Relaxed structures from a DFT study of interstitial Ag at the 30° Shockley partial in Si (Fd-3m)

They can include metastable forms and reference structures, such as a clean host or a free molecule. Learned potentials proposed many of the starting structures, and made any amorphous part.

Carriers that the clean core traps (Si576, charge +2), relaxed in r2SCAN:
576
Lattice="20.5541 -18.8822 0.9265 19.5229 18.8822 -0.7957 0 0 15.3992" pbc="T T T"
Si 11.99 9.031 -0.321
Si 27.568 9.824 -0.267
Si 16.496 5.89 -0.154
Si 25.383 6.669 -0.178
Si 25.362 9.02 -0.188
Si 14.23 9.809 -0.205
Si 14.257 12.177 -0.183
Si 16.548 3.532 -0.086
Si 23.227 3.529 -0.073
Si 23.172 5.883 -0.128
Si 18.723 6.666 -0.126
Si 18.704 9.025 -0.143
Si 20.928 9.805 -0.14
Si 20.939 12.164 -0.111
Si 23.158 12.949 -0.139
Si 16.498 12.951 -0.121
Si 23.195 15.307 -0.069
Si 21.017 2.742 -0.048
Si 16.56 15.311 -0.042
Si 18.801 16.105 -0.022
Si 12.376 -0.409 0.139
Si 18.913 -0.397 0.082
Si 14.549 0.391 0.068
Si 21.119 0.386 0.062
Si 12.421 -2.777 0.265
Si 25.76 -2.746 0.254
Si 28.089 -6.658 0.403
Si 10.288 -6.034 0.434
Si 10.282 -3.725 0.433
Si 30.328 -3.445 0.445
Si 30.324 -5.835 0.503
Si 8.047 -6.726 0.551
Si 5.877 -2.77 0.664
Si 32.599 -2.719 0.83
Si 5.955 -0.389 0.841
Si 3.788 0.413 0.938
Si 39.553 -0.409 1.067
Si 37.361 0.395 1.124
Si 4.066 2.767 1.164
Si 6.333 3.534 1.24
Si 32.821 -0.38 1.287
Si 6.378 5.899 1.32
Si 33.117 3.605 1.438
Si 33.135 5.944 1.485
Si 8.626 6.652 1.518
Si 28.702 6.716 1.61
Si 28.688 9.055 1.63
Si 10.875 9.842 1.578
Si 9.185 -0.622 1.712
Si 10.948 2.697 1.678
Si 30.908 2.87 1.656
Si 13.133 5.882 1.678
Si 26.506 5.895 1.736
Si 15.354 9.031 1.733
Si 24.253 9.799 1.745
Si 13.171 3.519 1.76
Si 26.551 3.541 1.788
Si 19.84 5.882 1.807
Si 15.364 6.668 1.756
Si 22.059 6.662 1.797
Si 22.037 9.018 1.782
Si 17.587 9.808 1.778
Si 24.254 12.149 1.769
Si 17.606 12.169 1.808
Si 19.835 12.952 1.822
Si 28.831 -0.38 1.944
Si 24.48 0.39 1.939
Si 17.677 2.745 1.861
Si 24.35 2.744 1.852
Si 19.896 3.525 1.867
Si 19.889 15.311 1.899
Si 22.112 16.108 1.876
Si 15.594 -0.399 2.041
Si 22.273 -0.4 1.977
Si 11.244 0.371 2.036
Si 17.8 0.391 2.004
Si 17.966 -16.118 2.102
Si 20.19 -15.321 2.08
Si 20.178 -3.534 2.114
Si 15.725 -2.754 2.129
Si 22.397 -2.754 2.119
Si 20.243 -12.962 2.158
Si 15.824 -12.161 2.21
Si 22.472 -12.178 2.171
Si 15.824 -9.81 2.235
Si 22.489 -9.817 2.201
Si 18.04 -9.028 2.197
Si 24.721 -9.039 2.246
Si 18.017 -6.673 2.183
Si 24.71 -6.676 2.224
Si 13.57 -5.906 2.244
Si 20.234 -5.891 2.173
Si 13.525 -3.552 2.192
Si 26.903 -3.526 2.22
Si 11.389 -9.066 2.35
Si 26.941 -5.889 2.302
Si 9.169 -2.881 2.324
Si 29.127 -2.706 2.301
Si 30.892 0.611 2.268
Si 29.2 -9.849 2.402
Si 11.374 -6.728 2.37
Si 31.449 -6.658 2.461
Si 6.942 -5.955 2.494
Si 6.961 -3.616 2.541
Si 33.698 -5.906 2.659
Si 33.745 -3.542 2.739
Si 7.256 0.37 2.692
Si 36.012 -2.776 2.815
Si 2.719 -0.405 2.855
Si 0.526 0.399 2.912
Si 36.29 -0.423 3.041
Si 34.124 0.379 3.137
Si 7.478 2.71 3.149
Si 34.2 2.759 3.315
Si 32.03 6.714 3.429
Si 9.747 3.437 3.535
Si 29.795 3.714 3.547
Si 9.751 5.828 3.476
Si 29.789 6.023 3.546
Si 11.99 9.032 3.53
Si 11.986 6.651 3.577
Si 14.229 9.813 3.647
Si 27.583 9.81 3.582
Si 14.314 2.738 3.726
Si 27.655 2.767 3.715
Si 16.491 5.885 3.697
Si 23.182 5.883 3.72
Si 18.718 6.664 3.724
Si 25.394 6.673 3.669
Si 18.704 9.024 3.706
Si 25.368 9.024 3.66
Si 20.928 9.806 3.709
Si 14.251 12.183 3.672
Si 20.944 12.166 3.737
Si 16.493 12.952 3.735
Si 23.166 12.951 3.709
Si 27.699 0.399 3.841
Si 21.025 2.743 3.8
Si 16.541 3.526 3.766
Si 23.235 3.527 3.775
Si 16.548 15.313 3.818
Si 23.217 15.31 3.775
Si 18.787 16.105 3.835
Si 18.954 -0.395 3.919
Si 25.525 -0.399 3.913
Si 14.437 0.387 3.949
Si 21.161 0.388 3.899
Si 21.278 -16.115 4.001
Si 16.883 -15.318 4.048
Si 23.518 -15.32 4.021
Si 19.057 -2.751 4.029
Si 12.224 -0.427 4.045
Si 16.92 -12.96 4.119
Si 23.579 -12.96 4.1
Si 19.139 -12.174 4.09
Si 19.148 -9.815 4.12
Si 21.371 -9.034 4.123
Si 21.352 -6.675 4.107
Si 16.904 -5.893 4.109
Si 23.578 -5.898 4.134
Si 16.847 -3.539 4.054
Si 23.525 -3.54 4.067
Si 12.414 -2.773 4.122
Si 25.746 -2.747 4.107
Si 25.82 -12.185 4.162
Si 12.509 -9.836 4.247
Si 25.845 -9.817 4.185
Si 14.715 -9.031 4.168
Si 14.693 -6.681 4.158
Si 28.085 -9.037 4.3
Si 28.093 -6.658 4.252
Si 10.245 -5.914 4.29
Si 30.331 -5.84 4.349
Si 10.223 -3.553 4.296
Si 30.344 -3.453 4.288
Si 8.045 -6.725 4.403
Si 5.919 -2.789 4.506
Si 6.134 -0.427 4.629
Si 32.628 -2.737 4.66
Si 3.925 0.394 4.741
Si 30.936 0.608 4.724
Si 32.987 -0.409 5.034
Si 39.494 -0.409 4.956
Si 37.298 0.394 5.026
Si 4.086 2.758 5.004
Si 6.347 3.523 5.074
Si 6.386 5.892 5.161
Si 33.135 3.609 5.259
Si 33.142 5.946 5.331
Si 30.934 2.86 5.378
Si 8.631 6.65 5.363
Si 10.874 9.844 5.429
Si 10.92 2.684 5.543
Si 13.124 5.871 5.531
Si 28.699 6.72 5.508
Si 28.688 9.057 5.504
Si 13.156 3.503 5.615
Si 26.544 3.545 5.639
Si 26.5 5.898 5.593
Si 15.358 6.66 5.606
Si 22.061 6.662 5.643
Si 15.353 9.025 5.581
Si 22.036 9.017 5.631
Si 17.586 9.803 5.628
Si 24.252 9.796 5.594
Si 24.25 12.146 5.624
Si 28.987 -0.361 5.694
Si 17.682 2.746 5.707
Si 24.345 2.745 5.71
Si 19.899 3.526 5.714
Si 19.843 5.883 5.654
Si 17.609 12.164 5.655
Si 19.839 12.95 5.668
Si 19.897 15.31 5.741
Si 22.123 16.108 5.716
Si 15.629 -0.399 5.846
Si 17.827 0.392 5.825
Si 24.445 0.39 5.834
Si 20.182 -15.32 5.937
Si 22.247 -0.401 5.856
Si 17.956 -16.119 5.962
Si 20.239 -12.96 6.01
Si 22.468 -12.174 6.024
Si 18.04 -9.027 6.049
Si 18.014 -6.673 6.037
Si 20.232 -5.892 6.026
Si 13.531 -3.555 6.04
Si 20.175 -3.536 5.967
Si 15.73 -2.754 5.97
Si 22.392 -2.755 5.973
Si 11.089 0.352 5.985
Si 15.828 -12.158 6.056
Si 15.825 -9.807 6.085
Si 22.49 -9.812 6.052
Si 24.723 -9.033 6.098
Si 24.716 -6.668 6.073
Si 13.576 -5.909 6.086
Si 26.951 -5.879 6.148
Si 26.918 -3.511 6.065
Si 29.155 -2.692 6.136
Si 11.389 -9.069 6.176
Si 11.378 -6.731 6.171
Si 29.201 -9.85 6.25
Si 31.444 -6.656 6.316
Si 6.936 -5.957 6.349
Si 9.144 -2.871 6.301
Si 6.943 -3.62 6.42
Si 33.69 -5.9 6.518
Si 33.73 -3.532 6.605
Si 7.091 0.399 6.644
Si 35.992 -2.768 6.675
Si 2.781 -0.405 6.652
Si 0.586 0.399 6.722
Si 36.154 -0.404 6.937
Si 9.141 -0.618 6.955
Si 33.945 0.417 7.049
Si 7.449 2.728 7.019
Si 34.159 2.779 7.173
Si 9.744 5.833 7.33
Si 32.032 6.713 7.276
Si 9.732 3.446 7.391
Si 29.854 3.542 7.383
Si 29.832 5.903 7.389
Si 11.982 6.652 7.427
Si 11.99 9.031 7.379
Si 27.568 9.824 7.432
Si 16.496 5.889 7.546
Si 25.384 6.669 7.522
Si 25.362 9.02 7.511
Si 14.23 9.809 7.495
Si 14.257 12.177 7.517
Si 27.852 0.417 7.634
Si 14.328 2.738 7.573
Si 27.662 2.763 7.558
Si 16.548 3.532 7.613
Si 23.227 3.529 7.627
Si 23.172 5.883 7.571
Si 18.723 6.666 7.573
Si 18.704 9.025 7.557
Si 20.928 9.805 7.56
Si 20.939 12.164 7.589
Si 23.158 12.949 7.56
Si 16.499 12.951 7.579
Si 23.195 15.307 7.63
Si 25.638 -0.396 7.731
Si 21.017 2.742 7.652
Si 16.56 15.311 7.658
Si 18.801 16.105 7.677
Si 21.292 -16.115 7.844
Si 12.376 -0.409 7.839
Si 18.913 -0.397 7.782
Si 14.549 0.391 7.767
Si 21.119 0.386 7.761
Si 16.861 -15.321 7.903
Si 23.53 -15.322 7.86
Si 23.584 -12.962 7.944
Si 19.133 -12.176 7.942
Si 16.839 -3.537 7.906
Si 23.533 -3.534 7.914
Si 19.049 -2.752 7.88
Si 16.912 -12.962 7.97
Si 25.826 -12.191 8.006
Si 19.148 -9.816 7.97
Si 25.847 -9.821 8.032
Si 14.709 -9.035 8.019
Si 21.372 -9.033 7.973
Si 14.682 -6.684 8.011
Si 21.357 -6.673 7.956
Si 16.894 -5.893 7.96
Si 23.583 -5.893 7.983
Si 12.421 -2.777 7.964
Si 25.76 -2.747 7.953
Si 12.494 -9.822 8.097
Si 28.084 -9.039 8.149
Si 28.089 -6.658 8.103
Si 10.288 -6.034 8.133
Si 10.282 -3.725 8.133
Si 30.328 -3.445 8.144
Si 30.324 -5.835 8.203
Si 8.047 -6.726 8.251
Si 5.877 -2.77 8.364
Si 32.599 -2.719 8.53
Si 5.955 -0.389 8.541
Si 3.788 0.413 8.637
Si 39.553 -0.409 8.766
Si 37.361 0.395 8.823
Si 4.066 2.767 8.864
Si 6.333 3.534 8.94
Si 32.821 -0.38 8.986
Si 6.378 5.899 9.02
Si 33.117 3.605 9.138
Si 33.135 5.944 9.185
Si 8.626 6.651 9.218
Si 28.702 6.716 9.309
Si 28.688 9.055 9.33
Si 10.875 9.842 9.277
Si 9.185 -0.622 9.411
Si 10.948 2.697 9.378
Si 30.908 2.87 9.355
Si 13.133 5.882 9.378
Si 26.506 5.895 9.436
Si 15.354 9.031 9.433
Si 24.253 9.799 9.445
Si 13.171 3.518 9.46
Si 26.551 3.541 9.488
Si 19.84 5.882 9.507
Si 15.364 6.668 9.456
Si 22.059 6.662 9.497
Si 22.037 9.017 9.482
Si 17.587 9.808 9.478
Si 24.254 12.149 9.469
Si 17.606 12.169 9.508
Si 19.835 12.952 9.521
Si 28.831 -0.38 9.643
Si 24.481 0.389 9.639
Si 17.677 2.745 9.561
Si 24.35 2.744 9.551
Si 19.896 3.525 9.566
Si 19.889 15.311 9.598
Si 22.112 16.107 9.576
Si 15.594 -0.399 9.741
Si 22.273 -0.4 9.677
Si 11.244 0.371 9.736
Si 17.8 0.391 9.703
Si 17.966 -16.118 9.802
Si 20.19 -15.321 9.78
Si 20.178 -3.534 9.814
Si 15.724 -2.754 9.829
Si 22.397 -2.754 9.819
Si 20.243 -12.962 9.857
Si 15.824 -12.161 9.91
Si 22.472 -12.178 9.871
Si 15.824 -9.81 9.934
Si 22.489 -9.817 9.901
Si 18.04 -9.028 9.897
Si 24.721 -9.039 9.946
Si 18.017 -6.673 9.883
Si 24.71 -6.676 9.924
Si 13.57 -5.906 9.944
Si 20.234 -5.891 9.873
Si 13.525 -3.552 9.892
Si 26.903 -3.526 9.919
Si 11.389 -9.067 10.05
Si 26.941 -5.89 10.001
Si 9.169 -2.881 10.023
Si 29.127 -2.706 10.001
Si 30.892 0.611 9.967
Si 29.2 -9.849 10.101
Si 11.374 -6.728 10.07
Si 31.449 -6.658 10.161
Si 6.942 -5.955 10.194
Si 6.961 -3.616 10.24
Si 33.698 -5.907 10.359
Si 33.745 -3.542 10.439
Si 7.256 0.37 10.392
Si 36.012 -2.776 10.514
Si 2.719 -0.405 10.554
Si 0.526 0.399 10.611
Si 36.29 -0.423 10.741
Si 34.124 0.379 10.837
Si 7.478 2.71 10.849
Si 34.2 2.759 11.015
Si 32.03 6.713 11.128
Si 9.747 3.437 11.234
Si 29.795 3.714 11.246
Si 9.751 5.828 11.176
Si 29.789 6.022 11.246
Si 11.99 9.032 11.23
Si 11.986 6.651 11.276
Si 14.229 9.813 11.347
Si 27.583 9.81 11.282
Si 14.314 2.738 11.426
Si 27.655 2.766 11.415
Si 16.491 5.885 11.397
Si 23.182 5.883 11.419
Si 18.718 6.664 11.424
Si 25.394 6.672 11.369
Si 18.704 9.024 11.406
Si 25.368 9.024 11.36
Si 20.928 9.806 11.409
Si 14.251 12.183 11.372
Si 20.944 12.166 11.436
Si 16.493 12.952 11.435
Si 23.166 12.951 11.408
Si 27.699 0.399 11.54
Si 21.025 2.743 11.5
Si 16.541 3.526 11.465
Si 23.235 3.527 11.474
Si 16.548 15.313 11.518
Si 23.217 15.31 11.475
Si 18.787 16.105 11.534
Si 18.954 -0.395 11.619
Si 25.525 -0.399 11.613
Si 14.437 0.387 11.648
Si 21.161 0.388 11.599
Si 21.278 -16.115 11.701
Si 16.883 -15.318 11.748
Si 23.518 -15.32 11.72
Si 19.057 -2.75 11.728
Si 12.224 -0.427 11.745
Si 16.92 -12.96 11.818
Si 23.579 -12.96 11.799
Si 19.139 -12.174 11.79
Si 19.148 -9.815 11.82
Si 21.371 -9.034 11.822
Si 21.352 -6.675 11.807
Si 16.904 -5.893 11.808
Si 23.578 -5.898 11.834
Si 16.847 -3.539 11.753
Si 23.525 -3.54 11.767
Si 12.414 -2.773 11.822
Si 25.746 -2.747 11.807
Si 25.82 -12.185 11.862
Si 12.509 -9.836 11.947
Si 25.845 -9.817 11.884
Si 14.715 -9.031 11.868
Si 14.693 -6.681 11.857
Si 28.085 -9.038 12
Si 28.093 -6.658 11.952
Si 10.245 -5.914 11.99
Si 30.331 -5.84 12.049
Si 10.223 -3.553 11.996
Si 30.344 -3.453 11.987
Si 8.045 -6.725 12.103
Si 5.919 -2.789 12.206
Si 6.134 -0.427 12.329
Si 32.628 -2.737 12.359
Si 3.925 0.394 12.441
Si 30.935 0.608 12.423
Si 32.986 -0.409 12.734
Si 39.494 -0.409 12.655
Si 37.298 0.394 12.726
Si 4.086 2.758 12.703
Si 6.347 3.523 12.774
Si 6.386 5.892 12.86
Si 33.134 3.608 12.958
Si 33.142 5.946 13.03
Si 30.933 2.86 13.078
Si 8.631 6.65 13.063
Si 10.874 9.844 13.128
Si 10.92 2.684 13.243
Si 13.124 5.871 13.231
Si 28.699 6.72 13.208
Si 28.688 9.057 13.204
Si 13.156 3.503 13.314
Si 26.544 3.545 13.339
Si 26.5 5.898 13.293
Si 15.358 6.66 13.306
Si 22.061 6.662 13.342
Si 15.353 9.025 13.281
Si 22.036 9.017 13.33
Si 17.586 9.803 13.327
Si 24.252 9.796 13.294
Si 24.249 12.146 13.323
Si 28.987 -0.361 13.394
Si 17.681 2.747 13.407
Si 24.345 2.745 13.41
Si 19.899 3.527 13.413
Si 19.842 5.883 13.354
Si 17.609 12.164 13.354
Si 19.839 12.95 13.368
Si 19.896 15.309 13.441
Si 22.123 16.108 13.416
Si 15.629 -0.399 13.546
Si 17.827 0.393 13.524
Si 24.445 0.39 13.533
Si 20.182 -15.32 13.636
Si 22.247 -0.401 13.556
Si 17.956 -16.119 13.662
Si 20.239 -12.961 13.71
Si 22.468 -12.174 13.723
Si 18.04 -9.027 13.749
Si 18.015 -6.673 13.737
Si 20.232 -5.892 13.725
Si 13.531 -3.556 13.74
Si 20.175 -3.536 13.667
Si 15.73 -2.754 13.67
Si 22.392 -2.755 13.673
Si 11.089 0.352 13.685
Si 15.828 -12.158 13.755
Si 15.825 -9.808 13.785
Si 22.49 -9.812 13.751
Si 24.723 -9.033 13.797
Si 24.716 -6.668 13.773
Si 13.576 -5.909 13.786
Si 26.951 -5.879 13.848
Si 26.918 -3.511 13.765
Si 29.155 -2.692 13.835
Si 11.389 -9.069 13.875
Si 11.378 -6.731 13.871
Si 29.201 -9.85 13.95
Si 31.444 -6.656 14.015
Si 6.936 -5.958 14.048
Si 9.143 -2.871 14.001
Si 6.943 -3.62 14.12
Si 33.69 -5.9 14.217
Si 33.73 -3.532 14.305
Si 7.091 0.399 14.344
Si 35.992 -2.768 14.374
Si 2.781 -0.405 14.352
Si 0.586 0.399 14.422
Si 36.154 -0.404 14.637
Si 9.141 -0.618 14.655
Si 33.944 0.416 14.749
Si 7.449 2.728 14.719
Si 34.159 2.778 14.872
Si 9.744 5.834 15.03
Si 32.032 6.713 14.976
Si 9.731 3.446 15.091
Si 29.853 3.542 15.083
Si 29.832 5.903 15.089
Si 11.982 6.652 15.127
Si 27.852 0.417 15.334
Si 14.327 2.738 15.272
Si 27.662 2.763 15.257
Si 25.637 -0.396 15.431
Si 21.291 -16.115 15.543
Si 16.861 -15.321 15.603
Si 23.53 -15.323 15.56
Si 23.584 -12.962 15.643
Si 19.133 -12.176 15.642
Si 16.839 -3.537 15.605
Si 23.533 -3.534 15.614
Si 19.048 -2.752 15.58
Si 16.911 -12.962 15.67
Si 25.826 -12.191 15.706
Si 19.148 -9.816 15.67
Si 25.847 -9.821 15.732
Si 14.709 -9.035 15.719
Si 21.372 -9.033 15.673
Si 14.682 -6.684 15.71
Si 21.357 -6.673 15.656
Si 16.894 -5.893 15.66
Si 23.583 -5.893 15.682
Si 12.494 -9.822 15.797
Si 28.084 -9.038 15.848
